Relaxed structures from a DFT study of Mo on Hf's site in a stack of monoclinic HfO2(010) between Mo(110) electrodes

They can include metastable forms and reference structures, such as a clean host or a free molecule. Learned potentials proposed many of the starting structures, and made any amorphous part.

A periodic cell (Hf55Mo76O112), relaxed in r2SCAN:
243
Lattice="10.59 0 0 -1.6816 10.0883 0 0.6864 0.2743 29.7696" pbc="T T T"
Mo 3.642 1.565 0.011
Mo 1.219 3.556 0.035
Mo 6.78 7.579 0.025
Mo 9.111 2.852 0.066
Mo 1.368 6.279 0.124
Mo 1.652 8.861 0.079
Mo 8.969 0.164 0.175
Mo 6.664 4.967 0.167
Mo 4.922 0.542 2.148
Mo 7.578 1.193 2.187
Mo -0.238 1.87 2.244
Mo 2.429 2.553 2.207
Mo 5.134 3.22 2.164
Mo 7.878 3.914 2.193
Mo -0.063 4.556 2.212
Mo 2.703 5.249 2.163
Mo 5.368 5.894 2.191
Mo 8.121 6.633 2.22
Mo 0.22 7.217 2.205
Mo 2.988 7.941 2.166
Mo 5.671 8.608 2.182
Mo 8.41 9.296 2.213
Mo 0.515 9.95 2.192
Mo 8.819 0.191 4.429
Mo 0.952 0.865 4.411
Mo 3.668 1.551 4.394
Mo 6.378 2.22 4.386
Mo 9.078 2.885 4.426
Mo 1.204 3.555 4.393
Mo 3.915 4.232 4.391
Mo 6.613 4.903 4.417
Mo 9.343 5.567 4.432
Mo 1.46 6.229 4.397
Mo 4.187 6.924 4.391
Mo 6.894 7.585 4.396
Mo -0.989 8.268 4.434
Mo 1.728 8.933 4.37
Mo 4.426 9.606 4.412
Mo 4.91 0.498 6.591
Mo 7.614 1.21 6.605
Mo 10.303 1.868 6.626
Mo 2.456 2.56 6.596
Mo 5.162 3.218 6.639
Mo 7.856 3.897 6.649
Mo -0.025 4.572 6.626
Mo 2.679 5.238 6.562
Mo 5.406 5.924 6.642
Mo 0.246 7.266 6.614
Mo 2.916 7.904 6.569
Mo 8.36 9.276 6.649
Mo 0.488 9.963 6.617
Mo 8.076 6.573 6.663
Mo 5.647 8.596 6.65
Mo 6.331 2.216 8.75
Mo 1.307 3.474 8.724
Mo 3.989 6.993 8.683
Mo 8.741 0.163 8.805
Mo 1.085 0.814 8.766
Mo 3.709 1.521 8.812
Mo 9.128 2.818 8.764
Mo 3.87 4.279 8.844
Mo 9.43 5.561 8.766
Mo -1.022 8.213 8.773
Mo 1.733 8.92 8.756
Mo 4.493 9.643 8.774
Mo 6.505 5.027 8.887
Mo 1.405 6.141 8.933
Mo 6.982 7.588 8.935
O 0.167 9.252 10.228
O 3.439 8.518 10.286
O 6.768 3.546 10.41
O 9.412 4.18 10.379
O 9.078 1.454 10.51
Mo 4.816 2.975 10.741
O 6.677 6.306 10.669
O 3.45 1.546 10.856
O 1.427 6.441 10.955
Hf 0.03 2.669 11.35
Hf 5.004 7.502 11.341
Hf -0.284 7.457 11.42
Hf 2.71 4.955 11.645
Hf 7.896 4.79 11.745
Hf 2.258 9.896 11.741
Hf 7.483 9.935 11.817
O 5.574 0.736 12.291
O 0.297 0.873 12.284
O 4.446 5.904 12.322
O 9.664 5.88 12.427
O 1.38 3.575 12.611
O 6.085 8.582 12.682
O 3.997 3.534 12.832
O 0.826 8.543 12.769
O 8.727 8.511 12.778
O 9.348 3.434 12.866
O 6.748 3.569 12.947
O 3.452 8.394 12.937
O 7.141 5.985 13.229
O 2.938 0.822 13.314
O 8.201 0.875 13.255
O 1.98 5.859 13.393
Hf 4.722 9.917 13.85
Hf 5.434 4.846 13.874
Hf 0.179 4.893 13.903
Hf -0.496 9.898 13.873
Hf 2.831 2.607 14.282
Hf 8.055 2.641 14.324
Hf 2.062 7.647 14.336
Hf 7.31 7.642 14.333
O 1.025 1.584 14.874
O 5.472 6.649 14.935
O 0.17 6.653 14.925
O 6.329 1.559 14.961
O 8.736 9.046 15.329
O 1.557 3.986 15.42
O 4.21 3.992 15.373
O 9.5 4.015 15.364
O 0.781 9.041 15.444
O 6.095 9.028 15.426
O 3.433 9.066 15.402
O 6.833 4.02 15.512
O 3.678 1.594 15.864
O 8.982 1.585 15.866
O 2.847 6.627 15.912
O 8.147 6.613 15.853
Hf 0.161 2.598 16.447
Hf 5.455 2.605 16.487
Hf 4.635 7.647 16.483
Hf -0.665 7.657 16.474
Hf 2.87 4.848 16.911
Hf 8.162 4.855 16.925
Hf 2.057 9.912 16.91
Hf 7.345 9.916 16.893
O 10.811 0.844 17.512
O 4.648 5.883 17.55
O 9.943 5.897 17.543
O 5.487 0.861 17.569
O 1.451 3.464 17.942
O 6.744 3.455 17.989
O 9.397 3.463 18.024
O 0.623 8.511 17.954
O 5.909 8.514 17.957
O 8.555 8.514 18.021
O 4.097 3.47 18.054
O 3.264 8.518 18.063
O 8.138 0.836 18.445
O 7.282 5.894 18.448
O 2.849 0.843 18.458
O 2.005 5.883 18.462
Hf 0.228 4.857 19.059
Hf 5.515 4.857 19.078
Hf -0.608 9.902 19.055
Hf 4.681 9.895 19.076
Hf 2.806 2.598 19.507
Hf 8.108 2.597 19.494
Hf 1.966 7.64 19.507
Hf 7.256 7.648 19.493
O 1.038 1.567 20.117
O 0.193 6.612 20.13
O 5.484 6.61 20.148
O 6.345 1.553 20.161
O 9.524 3.991 20.526
O 8.68 9.026 20.521
O 1.588 3.991 20.635
O 4.235 3.989 20.573
O 6.88 3.987 20.636
O 0.735 9.03 20.635
O 3.388 9.029 20.569
O 6.029 9.019 20.648
O 8.995 1.558 21.02
O 8.128 6.603 21.034
O 3.677 1.573 21.063
O 2.832 6.604 21.068
Hf 0.17 2.606 21.647
Hf -0.7 7.642 21.648
Hf 5.468 2.596 21.663
Hf 4.601 7.623 21.683
Hf 8.167 4.848 22.089
Hf 2.889 4.853 22.118
Hf 2.022 9.888 22.095
Hf 7.315 9.894 22.072
O 5.475 0.845 22.741
O 10.788 0.825 22.684
O 4.664 5.865 22.749
O 9.947 5.869 22.695
O 6.773 3.443 23.141
O 9.408 3.431 23.143
O 1.491 3.474 23.141
O 0.564 8.514 23.15
O 3.208 8.5 23.247
O 5.847 8.488 23.186
O 8.5 8.483 23.181
O 4.131 3.462 23.27
O 8.118 0.788 23.619
O 2.899 0.786 23.697
O 2.036 5.89 23.7
O 7.306 5.876 23.679
Hf 0.225 4.875 24.228
Hf -0.695 9.898 24.241
Hf 5.55 4.827 24.292
Hf 4.604 9.896 24.264
Hf 8.182 2.558 24.645
Hf 2.859 2.565 24.68
Hf 1.863 7.663 24.708
Hf 7.197 7.659 24.684
O 1.089 1.598 25.175
O 0.1 6.64 25.257
O 6.426 1.502 25.365
O 5.42 6.585 25.364
O 9.541 3.996 25.579
O 8.534 9.062 25.655
O 6.947 3.887 25.786
O 4.323 4.029 25.843
O 3.242 9.054 25.783
O 1.629 3.928 25.907
O 0.57 8.978 25.88
O 5.883 8.981 25.902
O 9.251 1.487 26.097
O 3.89 1.671 26.257
O 2.698 6.649 26.342
O 8.001 6.678 26.314
Hf 4.458 7.649 26.806
Hf 0.35 2.556 26.892
Hf 9.741 7.673 26.867
Hf 5.705 2.56 26.98
Hf 2.973 4.847 27.198
Hf 8.3 4.819 27.159
Hf 1.567 10.142 27.23
Hf 7.01 10.052 27.217
O 1.498 1.005 27.612
O 10.045 5.817 27.644
O 7.192 1.286 27.922
O 9.347 3.247 27.929
O 4.544 5.971 28.065
O 6.662 4.068 28.294
O 8.508 9.028 28.323
O 4.945 0.29 28.413
Mo 1.694 1.255 29.642
Mo 10.038 5.976 29.636
Mo 5.028 9.944 29.568
Mo 4.548 4.448 29.679
Mo 4.968 7.258 29.727
Mo -0.304 8.55 29.726
Mo 7.159 2.456 29.763

A periodic cell (Hf55Mo76O112), relaxed in r2SCAN:
243
Lattice="10.59 0 0 -1.6816 10.0883 0 0.6864 0.2743 29.7696" pbc="T T T"
Mo 3.607 1.54 0.016
Mo 6.415 2.152 0
Mo 1.182 3.526 0.028
Mo 6.742 7.545 0.027
Mo 9.069 2.815 0.068
Mo 1.325 6.244 0.139
Mo 1.603 8.829 0.095
Mo 8.929 0.136 0.186
Mo 6.631 4.931 0.169
Mo 4.871 0.506 2.161
Mo 7.529 1.158 2.193
Mo 2.389 2.514 2.217
Mo 5.085 3.184 2.175
Mo 7.831 3.877 2.199
Mo -0.107 4.513 2.227
Mo 2.65 5.209 2.177
Mo 5.321 5.855 2.198
Mo 8.077 6.598 2.225
Mo 0.175 7.178 2.223
Mo 2.941 7.906 2.171
Mo 5.624 8.574 2.191
Mo 8.366 9.262 2.227
Mo 0.468 9.912 2.204
Mo 10.311 1.837 2.259
Mo 8.772 0.153 4.436
Mo 0.911 0.829 4.435
Mo 3.613 1.502 4.42
Mo 6.324 2.176 4.397
Mo 9.036 2.841 4.436
Mo 1.165 3.515 4.424
Mo 3.86 4.178 4.41
Mo 6.561 4.854 4.417
Mo 9.293 5.516 4.44
Mo 1.419 6.194 4.411
Mo 4.129 6.875 4.396
Mo 6.844 7.538 4.397
Mo -1.04 8.229 4.445
Mo 1.676 8.888 4.387
Mo 4.376 9.565 4.416
Mo 4.83 0.451 6.623
Mo 7.566 1.167 6.607
Mo 10.243 1.82 6.647
Mo -0.056 4.522 6.636
Mo 2.649 5.172 6.611
Mo 5.339 5.852 6.643
Mo 8.015 6.512 6.646
Mo 0.182 7.186 6.611
Mo 2.862 7.848 6.579
Mo 5.58 8.545 6.614
Mo 2.41 2.503 6.67
Mo 5.111 3.175 6.666
Mo 7.811 3.852 6.663
Mo 8.309 9.234 6.655
Mo 0.426 9.903 6.681
Mo 3.942 6.911 8.687
Mo 1.631 8.76 8.738
Mo 8.638 0.101 8.778
Mo 6.286 2.104 8.786
Mo 9.095 2.783 8.774
Mo 1.282 3.403 8.756
Mo 9.373 5.537 8.757
Mo 6.828 7.483 8.849
Mo 9.421 8.132 8.76
Mo 4.458 9.591 8.759
Mo 1.09 0.741 8.946
Mo 3.724 1.5 8.884
Mo 6.418 4.919 8.938
Mo 3.882 4.141 8.986
Mo 1.378 6.162 8.973
O 2.766 0.19 10.163
O 7.022 3.376 10.31
O 3.438 8.531 10.288
O 9.242 1.352 10.425
O 9.503 4.175 10.376
O -1.237 9.195 10.542
O 6.669 6.29 10.671
Mo 5.156 3.021 10.997
O 1.371 6.343 10.972
Hf 5.035 7.537 11.295
Hf 0.037 2.671 11.389
Hf -0.269 7.53 11.427
Hf 2.764 4.953 11.64
Hf 7.953 4.859 11.68
Hf 7.633 9.837 11.747
Hf 2.364 10.024 11.764
O 5.575 1.011 12.336
O 9.674 5.936 12.404
O 4.438 5.991 12.369
O 0.247 0.963 12.463
O 1.392 3.614 12.63
O 6.139 8.6 12.643
O 0.877 8.627 12.696
O 4.016 3.524 12.762
O 6.696 3.61 12.807
O 9.346 3.505 12.852
O 8.772 8.49 12.928
O 3.481 8.577 12.889
O 2.921 0.949 13.166
O 8.234 0.916 13.179
O 7.199 5.997 13.243
O 2.017 5.912 13.387
Hf 5.477 4.924 13.85
Hf 4.814 10.005 13.806
Hf 0.202 4.96 13.882
Hf -0.462 9.939 13.885
Hf 2.847 2.668 14.282
Hf 8.099 2.66 14.283
Hf 2.11 7.702 14.31
Hf 7.355 7.68 14.341
O 1.132 1.603 14.946
O 0.208 6.729 14.894
O 5.509 6.692 14.932
O 6.397 1.6 14.956
O 4.239 4.043 15.326
O 9.544 4.06 15.346
O 1.587 4.044 15.408
O 6.875 4.059 15.449
O 0.85 9.093 15.407
O 3.491 9.109 15.373
O 6.135 9.089 15.394
O 8.785 9.108 15.382
O 3.749 1.622 15.798
O 9.037 1.627 15.812
O 2.876 6.686 15.89
O 8.191 6.656 15.852
Hf 0.196 2.651 16.441
Hf 5.491 2.656 16.455
Hf -0.622 7.699 16.473
Hf 4.67 7.706 16.464
Hf 2.901 4.908 16.899
Hf 8.196 4.89 16.901
Hf 2.106 9.959 16.889
Hf 7.385 9.964 16.882
O 10.814 0.909 17.536
O 4.675 5.931 17.53
O 9.979 5.933 17.526
O 5.519 0.915 17.55
O 1.484 3.513 17.931
O 0.66 8.56 17.932
O 5.947 8.56 17.933
O 4.126 3.513 18.019
O 6.776 3.503 17.952
O 9.424 3.507 18.011
O 3.299 8.567 18.044
O 8.592 8.556 18.02
O 2.873 0.895 18.418
O 8.157 0.888 18.419
O 2.033 5.931 18.443
O 7.314 5.933 18.427
Hf -0.578 9.943 19.046
Hf 0.257 4.896 19.053
Hf 5.546 4.897 19.057
Hf 4.714 9.938 19.06
Hf 2.838 2.639 19.49
Hf 8.137 2.638 19.482
Hf 1.998 7.685 19.497
Hf 7.289 7.684 19.482
O 1.08 1.601 20.115
O 6.374 1.591 20.144
O 5.511 6.647 20.129
O 0.222 6.652 20.116
O 4.262 4.021 20.548
O 9.553 4.025 20.514
O 8.71 9.062 20.514
O 1.615 4.029 20.621
O 6.906 4.024 20.615
O 0.764 9.068 20.62
O 3.417 9.063 20.551
O 6.057 9.056 20.629
O 3.708 1.603 21.04
O 9.024 1.589 20.999
O 8.154 6.635 21.019
O 2.857 6.637 21.051
Hf 0.195 2.636 21.638
Hf 5.49 2.626 21.648
Hf -0.676 7.672 21.64
Hf 4.625 7.653 21.668
Hf 2.909 4.886 22.109
Hf 8.189 4.879 22.08
Hf 2.045 9.922 22.087
Hf 7.338 9.925 22.063
O 5.496 0.873 22.727
O 10.806 0.855 22.679
O 4.685 5.893 22.732
O 9.967 5.897 22.686
O 1.511 3.498 23.13
O 6.793 3.47 23.122
O 9.426 3.459 23.133
O 0.583 8.541 23.141
O 3.225 8.527 23.229
O 5.866 8.513 23.173
O 8.518 8.511 23.17
O 4.148 3.488 23.253
O 8.135 0.813 23.606
O 2.916 0.815 23.684
O 2.052 5.915 23.686
O 7.32 5.902 23.664
Hf 0.24 4.894 24.225
Hf -0.679 9.919 24.237
Hf 5.565 4.846 24.281
Hf 4.619 9.915 24.255
Hf 8.196 2.579 24.636
Hf 2.874 2.591 24.673
Hf 1.881 7.685 24.703
Hf 7.214 7.681 24.678
O 1.107 1.616 25.174
O 6.433 1.527 25.347
O 0.117 6.655 25.256
O 5.434 6.599 25.354
O 9.552 4.011 25.573
O 8.553 9.075 25.648
O 6.952 3.91 25.767
O 4.324 4.039 25.826
O 3.266 9.057 25.765
O 1.634 3.947 25.891
O 0.583 8.994 25.872
O 5.896 8.995 25.894
O 9.252 1.5 26.093
O 3.891 1.679 26.259
O 2.706 6.661 26.337
O 8.011 6.688 26.302
Hf 4.47 7.652 26.798
Hf 0.357 2.574 26.891
Hf 9.747 7.681 26.863
Hf 5.709 2.58 26.966
Hf 8.302 4.826 27.159
Hf 2.972 4.855 27.201
Hf 7.003 10.073 27.222
Hf 1.542 10.166 27.239
O 1.46 0.991 27.613
O 10.038 5.826 27.65
O 7.152 1.266 27.914
O 9.347 3.249 27.924
O 4.543 5.962 28.057
O 6.675 4.042 28.276
O 8.472 9.002 28.327
O 3.227 10.326 28.434
Mo 4.994 9.911 29.572
Mo 1.657 1.233 29.654
Mo 4.496 4.423 29.695
Mo 9.999 5.953 29.651
Mo 4.923 7.229 29.738
Mo -0.354 8.524 29.738

A periodic cell (Hf55Mo76O112), relaxed in r2SCAN:
243
Lattice="10.59 0 0 -1.6816 10.0883 0 0.6864 0.2743 29.7696" pbc="T T T"
Mo 3.689 1.561 0.007
Mo 1.26 3.56 0.038
Mo 6.844 7.578 0.021
Mo 9.164 2.861 0.062
Mo 1.438 6.27 0.113
Mo 1.724 8.865 0.067
Mo 9.031 0.171 0.164
Mo 6.711 4.971 0.179
Mo 4.993 0.538 2.147
Mo 7.646 1.186 2.183
Mo -0.16 1.87 2.239
Mo 2.505 2.558 2.206
Mo 5.201 3.211 2.161
Mo 7.953 3.907 2.188
Mo 0.015 4.552 2.212
Mo 2.777 5.248 2.159
Mo 5.432 5.888 2.189
Mo 8.202 6.629 2.201
Mo 0.297 7.217 2.196
Mo 3.065 7.938 2.158
Mo 5.74 8.606 2.177
Mo 8.479 9.296 2.2
Mo 0.591 9.95 2.185
Mo 8.905 0.186 4.411
Mo 1.042 0.863 4.398
Mo 3.754 1.54 4.397
Mo 6.455 2.21 4.391
Mo 9.162 2.869 4.421
Mo 1.299 3.546 4.387
Mo 4 4.223 4.4
Mo 6.696 4.893 4.406
Mo 9.423 5.55 4.41
Mo 1.556 6.226 4.393
Mo 4.261 6.912 4.398
Mo 6.971 7.58 4.385
Mo -0.899 8.268 4.414
Mo 1.818 8.925 4.374
Mo 4.504 9.597 4.418
Mo 4.997 0.5 6.613
Mo 7.69 1.182 6.603
Mo 10.412 1.863 6.633
Mo 2.563 2.566 6.619
Mo 5.241 3.202 6.65
Mo 7.946 3.882 6.634
Mo 0.08 4.562 6.627
Mo 2.78 5.221 6.59
Mo 5.5 5.903 6.643
Mo 8.189 6.553 6.624
Mo 0.328 7.235 6.552
Mo 3.033 7.895 6.615
Mo 5.737 8.582 6.626
Mo 8.466 9.283 6.608
Mo 0.597 9.96 6.621
Mo 6.476 2.191 8.744
Mo 9.234 2.825 8.73
Mo 9.592 5.535 8.715
Mo 4.166 6.922 8.715
Mo -0.915 8.236 8.728
Mo 1.68 8.908 8.667
Mo 8.827 0.129 8.765
Mo 1.213 0.855 8.818
Mo 1.484 3.437 8.773
Mo 7.18 7.567 8.83
Mo 3.84 1.645 8.91
Mo 6.64 4.921 8.858
Mo 1.545 6.201 8.918
Mo 4.631 9.581 8.888
Mo 4.054 4.257 8.993
O 2.772 10.067 9.938
O 0.204 9.287 10.278
O 9.191 1.443 10.439
O 7.017 3.398 10.378
O 9.531 4.198 10.407
O 4.284 8.155 10.392
O 7.255 6.155 10.481
Mo 5.125 3.1 10.995
O 1.404 6.462 10.962
Hf 0.103 2.656 11.3
Hf 5.569 7.007 11.351
Hf -0.316 7.453 11.385
Hf 2.713 5.013 11.664
Hf 8.014 4.679 11.791
Hf 7.371 9.96 11.792
Hf 2.108 9.933 11.852
O 10.724 0.903 12.378
O 5.335 0.98 12.368
O 9.609 5.916 12.499
O 4.315 6.022 12.517
O 1.36 3.618 12.634
O 5.952 8.588 12.672
O 3.973 3.523 12.777
O 8.586 8.536 12.771
O 0.65 8.557 12.826
O 9.334 3.412 12.898
O 6.69 3.567 12.938
O 6.938 6.088 12.996
O 3.164 8.644 12.982
O 2.693 0.971 13.121
O 8.036 0.927 13.164
O 1.893 5.905 13.396
Hf 4.604 9.967 13.785
Hf 0.148 4.901 13.924
Hf 5.382 4.854 13.891
Hf -0.631 9.91 13.866
Hf 2.749 2.643 14.283
Hf 7.227 7.681 14.318
Hf 8.017 2.619 14.353
Hf 1.964 7.67 14.375
O 1.006 1.588 14.931
O 6.31 1.55 15
O 0.144 6.645 14.992
O 5.489 6.616 14.991
O 8.656 9.048 15.331
O 1.516 4 15.429
O 4.153 3.999 15.353
O 9.459 4.011 15.385
O 6.034 9.046 15.396
O 0.71 9.08 15.444
O 3.394 9.067 15.427
O 6.793 4.025 15.485
O 3.655 1.573 15.787
O 8.959 1.564 15.832
O 8.119 6.59 15.772
O 2.825 6.63 15.896
Hf 0.115 2.606 16.468
Hf 5.4 2.609 16.483
Hf -0.73 7.67 16.484
Hf 4.59 7.662 16.478
Hf 2.823 4.87 16.927
Hf 8.113 4.868 16.92
Hf 2.007 9.919 16.91
Hf 7.28 9.915 16.9
O 10.732 0.853 17.538
O 5.414 0.886 17.586
O 4.584 5.898 17.569
O 9.864 5.92 17.567
O 1.399 3.48 17.948
O 5.857 8.529 17.948
O 4.044 3.476 18.039
O 6.695 3.47 17.974
O 9.342 3.474 18.025
O 0.572 8.52 17.953
O 8.494 8.517 18.013
O 3.213 8.532 18.066
O 2.786 0.867 18.429
O 8.072 0.857 18.424
O 1.943 5.903 18.449
O 7.222 5.915 18.423
Hf 0.178 4.87 19.066
Hf 5.473 4.865 19.076
Hf -0.653 9.911 19.058
Hf 4.631 9.908 19.078
Hf 2.766 2.605 19.514
Hf 8.066 2.606 19.501
Hf 1.927 7.652 19.517
Hf 7.214 7.651 19.504
O 1.01 1.571 20.125
O 0.16 6.62 20.139
O 6.31 1.562 20.164
O 5.453 6.615 20.153
O 9.489 3.997 20.528
O 8.646 9.029 20.517
O 1.552 4.002 20.632
O 4.2 3.994 20.565
O 6.846 3.997 20.632
O 0.702 9.043 20.631
O 3.354 9.036 20.571
O 5.994 9.03 20.641
O 8.968 1.56 21.006
O 8.097 6.605 21.028
O 3.65 1.576 21.052
O 2.804 6.609 21.06
Hf 0.139 2.615 21.655
Hf 5.436 2.607 21.671
Hf 4.57 7.631 21.69
Hf -0.732 7.651 21.657
Hf 2.86 4.859 22.122
Hf 8.137 4.853 22.096
Hf 1.994 9.896 22.1
Hf 7.286 9.901 22.075
O 10.757 0.833 22.686
O 5.446 0.854 22.742
O 9.917 5.875 22.697
O 4.638 5.872 22.751
O 9.38 3.437 23.142
O 1.465 3.482 23.139
O 6.747 3.452 23.141
O 0.543 8.523 23.145
O 3.187 8.507 23.244
O 5.827 8.496 23.181
O 8.476 8.491 23.177
O 4.105 3.47 23.265
O 8.093 0.801 23.612
O 2.876 0.798 23.691
O 2.014 5.898 23.693
O 7.284 5.883 23.68
Hf 0.204 4.882 24.231
Hf -0.71 9.909 24.244
Hf 5.53 4.835 24.3
Hf 4.588 9.907 24.265
Hf 2.85 2.573 24.692
Hf 8.168 2.563 24.66
Hf 1.85 7.667 24.714
Hf 7.181 7.663 24.692
O 1.079 1.606 25.176
O 0.089 6.65 25.248
O 6.415 1.506 25.367
O 5.406 6.597 25.365
O 9.526 4.005 25.578
O 8.522 9.069 25.653
O 6.935 3.891 25.802
O 4.312 4.033 25.838
O 3.23 9.065 25.781
O 1.622 3.936 25.912
O 0.562 8.987 25.876
O 5.874 8.992 25.896
O 9.251 1.492 26.089
O 3.886 1.674 26.25
O 2.696 6.654 26.335
O 7.993 6.684 26.315
Hf 4.449 7.667 26.815
Hf 0.35 2.557 26.899
Hf 9.739 7.681 26.872
Hf 5.701 2.553 26.999
Hf 8.293 4.829 27.172
Hf 2.974 4.854 27.206
Hf 7.022 10.047 27.214
Hf 1.583 10.135 27.231
O 1.524 1.022 27.612
O 10.05 5.816 27.623
O 7.229 1.308 27.915
O 9.347 3.255 27.931
O 4.547 5.989 28.062
O 6.644 4.082 28.322
O 8.543 9.039 28.311
O 4.987 0.315 28.384
Mo 1.747 1.254 29.644
Mo 4.636 4.432 29.645
Mo 10.119 5.99 29.613
Mo 5.083 9.951 29.555
Mo 5.029 7.258 29.728
Mo -0.225 8.541 29.706
Mo 7.226 2.451 29.762
